Relaxed structures from a DFT study of a single Cu adatom at a close-packed step, with Zn in every second site of its edge, of Cu(100)

They can include metastable forms and reference structures, such as a clean host or a free molecule. Learned potentials proposed many of the starting structures, and made any amorphous part.

A clean slab (Cu78Zn2), relaxed in r2SCAN+rVV10 with the first 40 atoms held:
80
Lattice="10.0709 0 0 1.2589 11.4688 0 0 0 22.9" pbc="T T F"
Cu 1.259 7.6 2
Cu 3.777 7.6 2
Cu 6.294 7.6 2
Cu 8.812 7.6 2
Cu 1.259 10.087 2.391
Cu 3.777 10.087 2.391
Cu 6.294 10.087 2.391
Cu 8.812 10.087 2.391
Cu 2.518 1.105 2.782
Cu 5.035 1.105 2.782
Cu 7.553 1.105 2.782
Cu 10.071 1.105 2.782
Cu 2.518 3.593 3.172
Cu 5.035 3.593 3.172
Cu 7.553 3.593 3.172
Cu 10.071 3.593 3.172
Cu 2.518 6.08 3.563
Cu 5.035 6.08 3.563
Cu 7.553 6.08 3.563
Cu 10.071 6.08 3.563
Cu 2.518 8.567 3.954
Cu 5.035 8.567 3.954
Cu 7.553 8.567 3.954
Cu 10.071 8.567 3.954
Cu 2.518 11.054 4.345
Cu 5.035 11.054 4.345
Cu 7.553 11.054 4.345
Cu 10.071 11.054 4.345
Cu 1.259 2.073 4.736
Cu 3.777 2.073 4.736
Cu 6.294 2.073 4.736
Cu 8.812 2.073 4.736
Cu 1.259 4.56 5.127
Cu 3.777 4.56 5.127
Cu 6.294 4.56 5.127
Cu 8.812 4.56 5.127
Cu 1.259 7.047 5.517
Cu 3.777 7.047 5.517
Cu 6.294 7.047 5.517
Cu 8.812 7.047 5.517
Cu 1.26 9.538 5.922
Cu 3.777 9.535 5.919
Cu 6.295 9.538 5.922
Cu 8.813 9.535 5.919
Cu 2.519 0.531 6.321
Cu 5.036 0.536 6.319
Cu 7.554 0.531 6.321
Cu 10.072 0.536 6.319
Cu 2.518 3.02 6.699
Cu 5.036 3.02 6.7
Cu 7.554 3.02 6.699
Cu 10.072 3.02 6.7
Cu 2.519 5.508 7.08
Cu 5.036 5.508 7.08
Cu 7.555 5.508 7.08
Cu 10.071 5.508 7.08
Cu 2.517 7.995 7.458
Cu 5.037 7.995 7.458
Cu 7.552 7.995 7.458
Cu 10.073 7.995 7.458
Cu 2.514 10.537 7.92
Cu 5.038 10.535 7.92
Cu 7.549 10.537 7.92
Cu 10.074 10.535 7.92
Cu 1.26 1.529 8.235
Cu 3.778 1.527 8.235
Cu 6.295 1.529 8.235
Cu 8.813 1.527 8.235
Cu 1.261 3.996 8.604
Cu 3.779 3.993 8.604
Cu 6.296 3.996 8.604
Cu 8.814 3.993 8.604
Cu 1.261 6.461 8.983
Cu 3.78 6.46 8.982
Cu 6.297 6.461 8.983
Cu 8.815 6.46 8.982
Cu 1.259 8.93 9.316
Cu 6.294 8.93 9.316
Zn 3.776 8.96 9.391
Zn 8.812 8.96 9.391

A clean slab (Cu78Zn2), relaxed in PBEsol with the first 40 atoms held:
80
Lattice="10.08 0 0 1.26 11.4791 0 0 0 22.9206" pbc="T T F"
Cu 1.26 7.607 2.002
Cu 3.78 7.607 2.002
Cu 6.3 7.607 2.002
Cu 8.82 7.607 2.002
Cu 1.26 10.096 2.393
Cu 3.78 10.096 2.393
Cu 6.3 10.096 2.393
Cu 8.82 10.096 2.393
Cu 2.52 1.106 2.784
Cu 5.04 1.106 2.784
Cu 7.56 1.106 2.784
Cu 10.08 1.106 2.784
Cu 2.52 3.596 3.175
Cu 5.04 3.596 3.175
Cu 7.56 3.596 3.175
Cu 10.08 3.596 3.175
Cu 2.52 6.085 3.566
Cu 5.04 6.085 3.566
Cu 7.56 6.085 3.566
Cu 10.08 6.085 3.566
Cu 2.52 8.575 3.958
Cu 5.04 8.575 3.958
Cu 7.56 8.575 3.958
Cu 10.08 8.575 3.958
Cu 2.52 11.064 4.349
Cu 5.04 11.064 4.349
Cu 7.56 11.064 4.349
Cu 10.08 11.064 4.349
Cu 1.26 2.075 4.74
Cu 3.78 2.075 4.74
Cu 6.3 2.075 4.74
Cu 8.82 2.075 4.74
Cu 1.26 4.564 5.131
Cu 3.78 4.564 5.131
Cu 6.3 4.564 5.131
Cu 8.82 4.564 5.131
Cu 1.26 7.053 5.522
Cu 3.78 7.053 5.522
Cu 6.3 7.053 5.522
Cu 8.82 7.053 5.522
Cu 1.261 9.547 5.925
Cu 3.781 9.545 5.922
Cu 6.301 9.547 5.925
Cu 8.821 9.545 5.922
Cu 2.521 0.532 6.324
Cu 5.041 0.537 6.321
Cu 7.561 0.532 6.324
Cu 10.081 0.537 6.321
Cu 2.52 3.025 6.701
Cu 5.041 3.025 6.702
Cu 7.56 3.025 6.701
Cu 10.081 3.025 6.702
Cu 2.521 5.514 7.083
Cu 5.04 5.515 7.083
Cu 7.561 5.514 7.083
Cu 10.08 5.515 7.083
Cu 2.52 8.004 7.461
Cu 5.042 8.004 7.461
Cu 7.56 8.004 7.461
Cu 10.082 8.004 7.461
Cu 2.517 10.548 7.923
Cu 5.043 10.547 7.922
Cu 7.556 10.548 7.923
Cu 10.083 10.547 7.922
Cu 1.261 1.533 8.233
Cu 3.781 1.531 8.233
Cu 6.301 1.533 8.233
Cu 8.821 1.531 8.233
Cu 1.261 4.002 8.604
Cu 3.782 3.998 8.604
Cu 6.301 4.002 8.604
Cu 8.822 3.998 8.604
Cu 1.262 6.47 8.984
Cu 3.783 6.466 8.983
Cu 6.302 6.47 8.984
Cu 8.822 6.466 8.983
Cu 1.26 8.941 9.315
Cu 6.3 8.941 9.315
Zn 3.78 8.968 9.395
Zn 8.819 8.968 9.395

A clean slab (Cu78Zn2), relaxed in RPBE with the first 40 atoms held:
80
Lattice="10.3891 0 0 1.2986 11.8312 0 0 0 23.6236" pbc="T T F"
Cu 1.299 7.84 2.063
Cu 3.896 7.84 2.063
Cu 6.493 7.84 2.063
Cu 9.091 7.84 2.063
Cu 1.299 10.406 2.466
Cu 3.896 10.406 2.466
Cu 6.493 10.406 2.466
Cu 9.091 10.406 2.466
Cu 2.597 1.14 2.87
Cu 5.194 1.14 2.87
Cu 7.792 1.14 2.87
Cu 10.389 1.14 2.87
Cu 2.597 3.706 3.273
Cu 5.194 3.706 3.273
Cu 7.792 3.706 3.273
Cu 10.389 3.706 3.273
Cu 2.597 6.272 3.676
Cu 5.194 6.272 3.676
Cu 7.792 6.272 3.676
Cu 10.389 6.272 3.676
Cu 2.597 8.838 4.079
Cu 5.194 8.838 4.079
Cu 7.792 8.838 4.079
Cu 10.389 8.838 4.079
Cu 2.597 11.403 4.482
Cu 5.194 11.403 4.482
Cu 7.792 11.403 4.482
Cu 10.389 11.403 4.482
Cu 1.299 2.138 4.886
Cu 3.896 2.138 4.886
Cu 6.493 2.138 4.886
Cu 9.091 2.138 4.886
Cu 1.299 4.704 5.289
Cu 3.896 4.704 5.289
Cu 6.493 4.704 5.289
Cu 9.091 4.704 5.289
Cu 1.299 7.27 5.692
Cu 3.896 7.27 5.692
Cu 6.493 7.27 5.692
Cu 9.091 7.27 5.692
Cu 1.299 9.836 6.103
Cu 3.896 9.832 6.1
Cu 6.494 9.836 6.103
Cu 9.091 9.832 6.1
Cu 2.598 0.543 6.517
Cu 5.195 0.549 6.513
Cu 7.792 0.543 6.517
Cu 10.389 0.549 6.513
Cu 2.597 3.117 6.905
Cu 5.195 3.118 6.905
Cu 7.792 3.117 6.905
Cu 10.39 3.118 6.905
Cu 2.598 5.683 7.302
Cu 5.194 5.684 7.302
Cu 7.793 5.683 7.302
Cu 10.389 5.684 7.302
Cu 2.596 8.249 7.695
Cu 5.197 8.248 7.695
Cu 7.791 8.249 7.695
Cu 10.391 8.248 7.695
Cu 2.593 10.866 8.159
Cu 5.198 10.865 8.158
Cu 7.787 10.866 8.159
Cu 10.393 10.865 8.158
Cu 1.299 1.579 8.476
Cu 3.897 1.577 8.476
Cu 6.494 1.579 8.476
Cu 9.091 1.577 8.476
Cu 1.3 4.123 8.864
Cu 3.897 4.118 8.864
Cu 6.494 4.123 8.864
Cu 9.092 4.118 8.864
Cu 1.3 6.666 9.261
Cu 3.898 6.661 9.259
Cu 6.495 6.666 9.261
Cu 9.092 6.661 9.259
Cu 1.298 9.219 9.606
Cu 6.493 9.219 9.606
Zn 3.895 9.249 9.695
Zn 9.09 9.249 9.695
